Relaxed structures: amorphous Y42Sr38Hf20 oxide

A learned potential made each cell by melting and quenching, and DFT then relaxed it at 0 K.

A cell of the glass, with its volume free (Hf8O59Sr16Y18), relaxed in r2SCAN+rVV10:
101
Lattice="11.7475 0 0 0 11.7475 0 0 0 11.7475" pbc="T T T"
O 6.078 5.077 0.091
Hf 4.027 5.578 0.105
O 6.595 2.149 0.153
Y 7.08 7.085 0.151
O 3.402 9.68 0.342
O 4.854 7.422 0.362
O 10.997 2.613 0.475
O 7.054 9.453 0.578
Y 1.171 4.05 0.708
O 3.645 3.826 0.997
O 2.31 6.201 0.978
Hf 11.098 10.133 0.954
Y 2.469 11.478 1.114
Sr 8.733 1.405 1.214
O 4.352 0.933 1.338
O 1.623 1.849 1.304
O 8.733 3.864 1.383
O 11.143 5.325 1.389
Y 10.158 7.26 1.529
O 0.42 8.382 1.971
Sr 6.466 3.793 2.158
O 7.956 7.366 2.194
O 9.723 9.503 2.345
Sr 3.649 8.473 2.365
O 0.323 11.218 2.415
Hf 7.701 9.516 2.461
O 7.554 11.547 2.744
Y 3.209 2.77 2.811
Y 5.354 11.656 2.939
Y 0.204 1.559 2.96
O 0.66 3.745 3.063
O 5.73 9.402 3.06
O 3.251 10.815 3.149
Sr 1.13 6.186 3.153
O 9.873 1.927 3.437
Y 9.96 4.148 3.377
O 5.196 2.121 3.693
O 3.216 4.729 3.888
O 10.306 6.473 3.921
O 7.868 4.57 4.096
Sr 11.384 9.502 4.18
Y 7.998 6.731 4.325
O 1.954 1.538 4.404
O 8.014 9.003 4.558
Sr 8.517 0.573 4.882
Y 5.755 9.119 5.204
O 5.29 11.428 5.195
Y 2.949 11.496 5.213
O 3.637 8.335 5.3
Y 4.008 6.041 5.42
O 6.032 6.859 5.35
Sr 1.357 3.709 5.53
O 1.124 6.147 5.641
Hf 5.305 2.076 5.691
O 10.495 4.206 5.727
O 9.929 10.766 5.927
Hf 10.905 6.283 6.06
O 4.974 3.971 6.196
O 10.956 8.327 6.256
O 7.09 1.875 6.429
Sr 7.651 4.354 6.548
O 8.75 6.89 6.506
Hf 8.966 9.079 6.547
O 3.93 1.193 6.792
O 1.896 10.525 6.806
O 6.989 9.532 7.009
Y 2.714 8.509 7.446
O 3.548 6.313 7.537
O 1.994 3.671 7.915
Sr 11.494 10.543 7.898
Sr 5.644 11.315 7.884
O 11.118 5.704 7.984
Sr 6.137 7.339 8.034
Sr 10.832 3.32 8.345
Y 4.276 4.257 8.324
Sr 2.352 1.317 8.52
O 9.452 9.413 8.468
O 6.373 4.953 8.596
O 4.395 9.218 8.634
Y 1.432 5.653 8.801
O 11.722 1.094 8.94
O 1.244 7.866 8.961
Sr 10.037 7.293 9.435
O 5.03 2.584 9.6
O 9.061 3.549 9.982
O 6.969 8.153 10.038
O 3.279 5.298 10.09
Y 6.908 3.712 10.337
O 5.82 11.418 10.326
Sr 8.341 10.234 10.426
O 0.141 4.618 10.512
O 2.905 0.868 10.754
Y 5.093 9.344 10.807
Y 0.139 0.99 11.06
Hf 4.888 1.256 11.141
O 9.097 6.199 11.437
Sr 1.523 8.235 11.352
O 10.553 8.593 11.478
O 0.859 10.689 11.467
Hf 9.988 4.361 11.622
O 10.042 11.572 11.714

A cell of the glass, with its volume free (Hf9O61Sr16Y18), relaxed in r2SCAN+rVV10:
104
Lattice="11.6328 0 0 0 11.6328 0 0 0 11.6328" pbc="T T T"
Sr 8.644 3.385 0.153
Y 11.496 5.878 0.649
O 0.554 8.063 0.684
Y 1.379 10.305 0.716
O 6.608 2.181 0.79
O 6.774 8.47 0.782
O 3.369 9.533 0.768
O 5.452 11.462 0.857
O 10.461 1.509 1.052
O 8.128 11.287 1.216
O 10.804 10.282 1.281
O 2.455 0.542 1.416
O 9.798 4.853 1.547
Sr 2.807 7.419 1.621
Sr 4.639 3.956 1.94
O 6.091 5.75 2.188
O 9.422 7.902 2.265
Hf 9.892 0.07 2.422
Hf 6.642 1.008 2.482
O 1.017 3.612 2.465
Y 3.942 10.678 2.538
Hf 11.331 8.497 2.674
Y 7.578 9.278 2.709
O 0.595 6.552 2.819
O 1.439 9.558 2.895
Y 1.646 1.563 3.136
Sr 10.26 3.105 3.132
Sr 8.288 5.908 3.11
O 8.416 1.341 3.292
O 3.285 5.56 3.275
O 4.155 8.659 3.425
O 6.185 10.906 3.44
O 5.483 2.255 3.52
O 11.347 0.805 3.725
O 9.324 10.275 3.789
Hf 1.435 4.967 3.885
Y 5.159 6.783 3.983
O 3.112 0.204 4.174
O 8.277 3.907 4.47
O 7.167 7.958 4.482
O 11.307 8.417 4.719
O 2.139 3.133 4.919
Sr 2.139 8.407 5.047
O 11.178 4.47 5.132
O 5.56 5.192 5.431
Sr 5.244 9.904 5.414
Sr 8.254 0.191 5.549
Y 6.311 3.139 5.453
O 1.818 6.063 5.627
Y 9.478 8.053 5.745
Sr 11.587 10.819 5.741
Y 3.596 1.346 5.927
Hf 9.291 4.217 6.129
O 4.303 7.624 6.066
O 5.94 0.826 6.266
O 9.969 2.058 6.307
O 8.622 6.079 6.419
Y 0.474 2.753 6.457
Y 3.612 5.029 6.542
O 1.476 0.911 6.71
O 4.554 3.116 6.843
O 9.295 9.901 6.771
Sr 6.405 6.949 7.118
O 7.723 3.422 7.233
O 3.922 11.183 7.162
Y 0.508 5.958 7.33
O 1.465 9.607 7.426
O 10.599 7.408 7.608
O 6.294 9.613 7.569
O 1.704 4.092 7.803
O 10.505 4.36 7.949
O 7.868 0.202 8.021
Sr 3.573 8.568 8.182
Hf 5.682 11.492 8.212
Y 9.059 2.024 8.362
O 4.522 5.699 8.453
Hf 8.247 9.819 8.517
Y 2.13 11.485 8.576
O 1.918 6.838 8.797
Y 9.183 6.049 8.922
Sr 5.796 3.615 8.998
O 7.906 7.854 9.057
O 11.103 1.758 9.217
Sr 0.15 8.606 9.377
O 2.444 1.816 9.584
O 4.13 10.664 9.614
O 5.825 1.302 9.712
Y 0.982 3.258 9.666
O 9.742 10.136 9.819
O 7.751 4.762 10.029
Hf 3.234 5.787 10.043
O 6.872 10.443 10.07
O 0.869 10.826 10.316
O 8.67 1.398 10.459
O 10.347 6.648 10.6
Y 10.614 0.294 10.807
O 4.134 7.364 10.822
O 1.525 4.997 11.003
O 4.418 4.434 11.058
Hf 7.066 0.479 11.172
Y 5.139 9.468 11.22
Sr 3.913 1.433 11.277
Sr 6.319 6.236 11.436
Sr 9.105 8.596 11.551

A cell of the glass, with its volume free (Hf8O59Sr16Y18), relaxed in r2SCAN+rVV10:
101
Lattice="11.6647 0 0 0 11.6647 0 0 0 11.6647" pbc="T T T"
O 8.383 8.883 0.011
O 3.504 3.138 0.248
O 7.336 0.564 0.561
O 3.923 7.049 0.997
Sr 4.189 10.432 1.21
O 9.083 6.378 1.282
O 2.074 5.144 1.39
Hf 7.385 7.577 1.412
O 0.099 8.383 1.433
Hf 1.798 7.271 1.622
Sr 5.597 1.943 1.722
Y 4.33 5.056 1.712
Y 7.962 10.577 1.805
O 2.299 0.683 1.869
Sr 9.6 2.004 1.86
Y 1.737 2.896 1.889
O 6.059 9.102 1.871
O 10.057 11.28 1.892
Sr 0.741 10.536 2.402
O 2.691 8.895 2.459
O 6.283 6.238 2.561
O 7.48 3.118 2.876
Y 10.398 7.398 2.913
O 8.476 8.602 2.92
O 11.629 2.699 3.013
O 3.77 3.071 3.071
O 4.923 0.133 3.18
O 0.715 6.497 3.232
Y 4.575 7.933 3.342
O 7.724 0.259 3.665
O 3.809 5.915 3.685
Y 7.45 5.1 3.995
Y 3.07 1.017 4.079
O 9.368 5.954 4.263
Hf 7.457 2.033 4.619
Sr 11.111 4.319 4.644
Sr 9.984 11.153 4.65
O 6.053 8.718 4.738
O 10.568 8.636 4.866
Y 5.996 10.847 4.909
Y 4.108 4.209 4.987
Y 8.168 8.069 5.037
O 1.445 11.248 4.976
O 9.251 2.514 5.14
O 6.229 3.592 5.307
O 3.318 8.669 5.321
Sr 1.127 7.458 5.393
O 4.06 11.615 5.666
O 7.033 6.318 5.829
O 2.75 2.678 5.868
O 8.191 10.03 5.895
O 6.964 1.003 6.316
Hf 2.626 10.253 6.266
O 0.204 5.612 6.714
Sr 5.01 7.733 6.84
O 10.342 0.174 6.924
O 4.263 5.272 6.865
O 1.21 9.141 7.258
Y 9.187 2.03 7.35
Sr 10.514 9.4 7.398
Sr 0.839 1.038 7.503
Sr 4.549 1.483 7.463
Y 6.487 4.941 7.478
O 5.486 10.295 7.515
Sr 2.172 4.437 7.637
O 8.527 4.12 7.747
Y 7.532 10.927 7.706
O 11.063 2.988 8.123
Y 10.282 5.263 8.163
O 2.818 11.202 8.157
O 5.915 3.143 8.78
O 6.255 6.821 8.776
O 3.673 8.434 8.833
O 8.506 9.416 8.834
O 8.402 0.796 9.011
O 2.895 2.681 9.134
Hf 4.495 10.368 9.31
O 9.035 6.608 9.524
Y 1.655 9.027 9.512
O 11.236 9.259 9.745
O 5.092 0.609 9.936
O 0.007 0.87 9.91
Hf 7.562 8.015 9.87
O 11.391 4.861 10.022
O 3.708 5.274 9.977
Hf 11.034 2.728 10.196
Hf 4.475 3.468 10.169
O 5.823 9.221 10.298
Y 7.081 1.689 10.412
Y 4.588 7.262 10.485
Sr 9.818 10.932 10.571
Sr 2.288 0.971 10.83
O 2.981 10.272 10.787
Y 1.73 4.928 10.977
O 9.272 2.67 11.082
O 1.573 7.158 11.089
Sr 8.143 4.885 11.229
Sr 10.674 7.422 11.15
O 6.618 6.761 11.388
O 6.121 3.483 11.493
O 0.742 2.938 11.606

A cell of the glass, with its volume free (Hf9O58Sr16Y16), relaxed in r2SCAN+rVV10:
99
Lattice="11.5801 0 0 0 11.5801 0 0 0 11.5801" pbc="T T T"
O 7.992 1.383 0.136
O 5.843 3.588 0.121
O 0.797 10.678 0.192
O 8.191 9.373 0.256
Y 6.788 5.51 0.366
Hf 1.511 1.026 0.486
Sr 5.474 11.439 0.688
Y 9.578 2.85 0.846
O 11.121 1.357 0.941
O 3.618 5.758 1.085
O 3.159 0.12 1.303
O 2.42 2.686 1.413
O 6.093 7.353 1.369
O 10.918 4.631 1.549
O 8.22 4.411 1.669
Hf 7.493 8.8 1.981
Sr 1.865 10.011 2.288
O 5.642 1.616 2.53
O 8.714 7.307 2.635
Hf 4.61 6.412 2.735
O 5.952 9.924 2.668
Hf 6.895 3.107 2.798
Hf 9.648 5.555 2.789
O 3.547 8.288 2.77
Sr 1.375 4.305 2.883
O 5.887 4.879 2.891
O 8.75 1.994 2.951
Sr 10.537 0.166 3.087
Y 3.457 1.446 3.131
O 8.643 10 3.205
O 1.33 0.641 3.675
O 0.06 9.421 3.753
O 11.101 6.476 3.902
O 3.171 5.755 3.981
Sr 6.889 0.11 4.187
Hf 4.769 9.202 4.181
O 5.747 7.44 4.323
Y 9.831 8.465 4.301
O 4.239 11.293 4.328
O 8.996 4.736 4.375
Sr 1.635 7.525 4.386
O 2.846 3.014 4.541
O 6.92 3.01 4.754
O 11.413 3.634 4.801
Y 9.325 2.622 5.086
Sr 6.944 5.455 5.311
O 3.076 9.223 5.489
Y 1.154 2.092 5.585
Sr 0.557 10.601 5.76
O 10.764 1.029 5.941
Y 3.226 4.727 5.904
O 5.862 9.828 5.916
O 8.052 1.024 6.011
Y 10.774 5.396 6.001
O 9.201 7.074 6.065
O 9.465 9.719 6.176
O 1.34 6.271 6.416
Hf 3.909 11.102 6.367
Y 7.488 8.492 6.663
O 2.237 0.505 6.818
O 5.239 4.203 6.751
O 8.954 3.845 6.934
O 5.106 0.964 7.042
Y 6.753 2.474 7.008
O 1.746 3.511 7.305
Y 9.243 11.565 7.439
O 3.824 6.326 7.506
Y 2.692 8.203 7.564
O 0.774 9.187 7.553
O 6.958 6.613 7.807
Sr 10.424 8.143 8.048
O 3.724 10.07 8.114
O 10.866 5.677 8.431
Sr 3.474 2.106 8.497
Hf 5.326 5.421 8.498
O 7.994 9.44 8.55
Y 1.781 5.406 8.688
O 7.66 1.206 8.758
Y 8.709 5.005 8.786
Sr 5.926 10.958 8.825
O 10.739 0.131 9.042
O 6.758 3.888 8.985
Sr 11.452 2.578 9.139
Sr 1.418 10.711 9.321
O 3.805 4.356 9.372
O 2.037 7.435 9.574
O 5.221 1.258 10.21
O 1.849 1.422 10.193
O 5.595 6.481 10.244
Y 7.149 8.189 10.203
Hf 6.86 2.3 10.35
O 9.55 3.639 10.357
O 1.29 4.366 10.524
O 8.484 6.405 10.628
O 5.497 9.497 10.694
Sr 11.011 5.752 11.013
Sr 3.846 7.832 11.245
Sr 9.744 11.195 11.151
Y 3.432 3.966 11.485

A cell of the glass, with its volume free (Hf8O59Sr16Y18), relaxed in r2SCAN+rVV10:
101
Lattice="11.6411 0 0 0 11.6411 0 0 0 11.6411" pbc="T T T"
O 3.865 5.709 0.006
Y 1.497 6.071 0.187
O 8.386 7.045 0.314
O 7.342 4.211 0.385
O 0.06 0.985 0.541
O 10.059 3.259 0.538
O 8.672 0.813 0.577
O 6.846 9.845 0.67
O 9.996 9.125 1.108
Sr 3.944 3.509 1.234
O 11.273 6.631 1.188
O 1.932 8.058 1.258
Y 0.578 2.983 1.505
O 4.267 10.675 1.629
O 6.053 1.84 1.725
O 6.063 7.37 1.735
Sr 9.332 5.371 1.766
Hf 7.911 8.395 1.796
Y 8.078 2.59 1.903
Hf 0.114 8.449 1.988
O 1.783 4.905 2.097
Sr 10.129 11.264 2.107
Y 6.316 11.352 2.218
O 2.367 1.872 2.355
Sr 3.702 6.799 2.456
Y 2.496 11.391 2.625
O 0.61 10.315 2.822
O 8.486 7.078 3.194
O 7.987 9.94 3.237
O 4.523 4.493 3.347
O 8.768 0.994 3.434
O 11.171 3.366 3.404
O 8.148 3.998 3.763
Sr 6.359 5.996 3.929
O 0.012 7.976 3.89
Sr 0.119 5.657 3.975
Sr 2.445 3.501 4.296
O 5.755 11.484 4.331
Sr 5.664 2.515 4.597
Y 10.181 2.029 4.715
O 4.49 7.678 4.652
O 2.711 10.741 4.693
Y 0.78 9.548 5.153
Y 7.815 11.227 5.168
Sr 8.91 7.992 5.32
Y 4.751 9.766 5.374
O 0.343 1.105 5.502
O 1.8 5.403 5.553
O 7.62 1.764 5.713
Y 8.776 4.587 5.859
O 10.298 6.011 5.914
O 3.669 2.146 5.952
O 10.45 9.643 6.094
O 7.368 6.237 6.242
Y 3.553 6.414 6.181
O 6.792 9.59 6.193
Y 2.32 0.563 6.336
O 5.036 4.552 6.491
O 2.084 8.253 6.571
O 9.947 2.86 6.752
O 9.251 0.209 7.277
O 3.863 10.719 7.3
Sr 0.409 6.554 7.454
O 0.853 10.974 7.618
Y 11.273 1.401 7.746
Hf 8.012 1.841 7.654
O 7.744 3.879 7.801
Hf 6.392 5.407 7.83
Y 3.936 3.187 7.896
O 4.88 6.931 7.911
O 6.095 1.34 8.128
O 1.771 2.129 8.128
Hf 10.468 10.132 8.067
O 2.722 5.059 8.367
Sr 6.731 8.519 8.411
Y 2.108 9.266 8.546
O 0.006 8.656 8.745
Hf 4.714 11.635 8.865
O 8.965 9.214 8.972
O 7.518 6.254 9.326
Y 1.062 3.968 9.375
O 5.254 4.528 9.41
O 10.998 2.695 9.515
O 10.658 11.615 9.636
O 8.427 1.886 9.718
Hf 3.908 6.288 9.663
O 4.051 1.657 9.788
O 11.423 5.65 9.844
O 5.978 10.506 9.796
Sr 9.17 4.452 9.885
O 2.31 7.418 9.865
O 3.27 10.568 10.043
Sr 1.817 0.86 10.442
O 5.244 7.706 10.384
Sr 10.2 7.727 10.538
Sr 8.181 10.812 10.542
Sr 6.255 2.517 10.595
Hf 10.142 1.565 10.986
O 1.737 3.568 11.303
Y 6.48 6.173 11.444
Y 4.768 9.494 11.457

A cell of the glass, with its volume free (Hf8O59Sr16Y18), relaxed in r2SCAN+rVV10:
101
Lattice="11.5864 0 0 0 11.5864 0 0 0 11.5864" pbc="T T T"
O 10.024 2.794 0.071
O 1.455 7.956 0.169
O 1.491 11.367 0.59
O 7.315 6.24 0.77
O 10.31 8.492 0.945
Sr 8.151 10.096 0.931
O 1.411 4.065 1.01
O 10.113 5.485 1.004
O 6.921 3.454 1.205
O 8.279 0.922 1.345
Sr 3.768 8.183 1.287
O 3.944 5.392 1.578
O 5.486 1.245 1.846
Y 10.949 3.552 2.047
Sr 2.74 1.667 2.079
Y 9.063 7.084 2.167
Y 6.006 5.257 2.316
Sr 0.606 8.8 2.601
Hf 7.216 2.009 2.737
Y 2.224 5.088 2.841
O 7.735 8.835 3.036
O 0.429 1.863 3.125
O 5.099 7.431 3.118
O 2.984 9.709 3.197
O 9.219 2.656 3.285
Sr 5.365 10.933 3.4
O 7.639 6.133 3.673
O 10.533 7.386 3.735
O 6.357 3.688 3.789
O 0.062 4.724 3.756
O 3.09 3.513 3.916
O 1.764 7.016 3.892
O 11.466 10.756 3.937
Hf 10.331 0.913 3.961
Hf 6.674 7.767 4.323
O 8.726 11.447 4.251
O 3.718 0.746 4.39
O 6.454 1.211 4.532
Y 3.491 8.172 4.713
Y 1.91 11.191 4.669
Y 4.814 2.651 4.96
Sr 8.583 4.3 4.987
Hf 0.084 6.332 5.081
Sr 9.665 9.343 5.1
Sr 1.007 3.071 5.345
O 5.5 9.394 5.322
O 10.518 1.629 5.79
O 5.066 6.998 5.808
O 2.439 9.588 5.994
O 7.796 7.898 6.142
O 1.688 5.43 6.205
Sr 7.971 0.734 6.375
O 11.028 7.686 6.366
O 2.018 0.967 6.607
O 10.604 5.099 6.554
Sr 4.225 11.017 6.831
O 7.723 3.208 6.936
O 4.581 3.334 7.142
Hf 6.034 8.299 7.143
O 10.48 10.562 7.186
Sr 3.85 5.747 7.447
Sr 0.728 9.023 7.649
Y 11.548 0.791 7.686
O 6.769 10.246 7.716
O 0.561 3.099 7.854
Sr 9.357 6.839 7.91
Hf 0.816 5.149 8.05
O 6.114 6.507 8.203
Y 2.927 2.262 8.28
Sr 9.649 3.456 8.289
O 4.457 8.901 8.333
Y 6.501 4.046 8.495
O 1.766 6.899 8.63
O 9.815 1.196 9.037
Sr 8.976 10.117 8.993
O 4.228 0.51 9.071
O 2.395 4.306 9.193
O 1.434 1.085 9.443
O 11.03 5.217 9.545
O 8.073 5.402 9.542
O 10.646 8.354 9.635
O 1.64 10.082 9.659
Y 5.715 10.409 9.714
Y 2.924 8.283 9.859
O 7.677 2.754 10.082
O 5.277 4.056 10.335
Y 6.424 6.829 10.394
O 7.123 8.842 10.418
Hf 2.722 0.035 10.621
Sr 0.561 2.94 10.556
O 7.045 0.232 10.659
O 4.235 6.797 10.762
Hf 8.884 1.242 10.928
Y 11.232 6.829 11.09
O 4.02 10.011 11.114
O 9.827 11.034 11.074
Y 3.431 4.707 11.156
Y 0.052 9.927 11.201
O 3.42 1.981 11.302
Y 5.744 2.04 11.363
Y 8.422 4.441 11.469
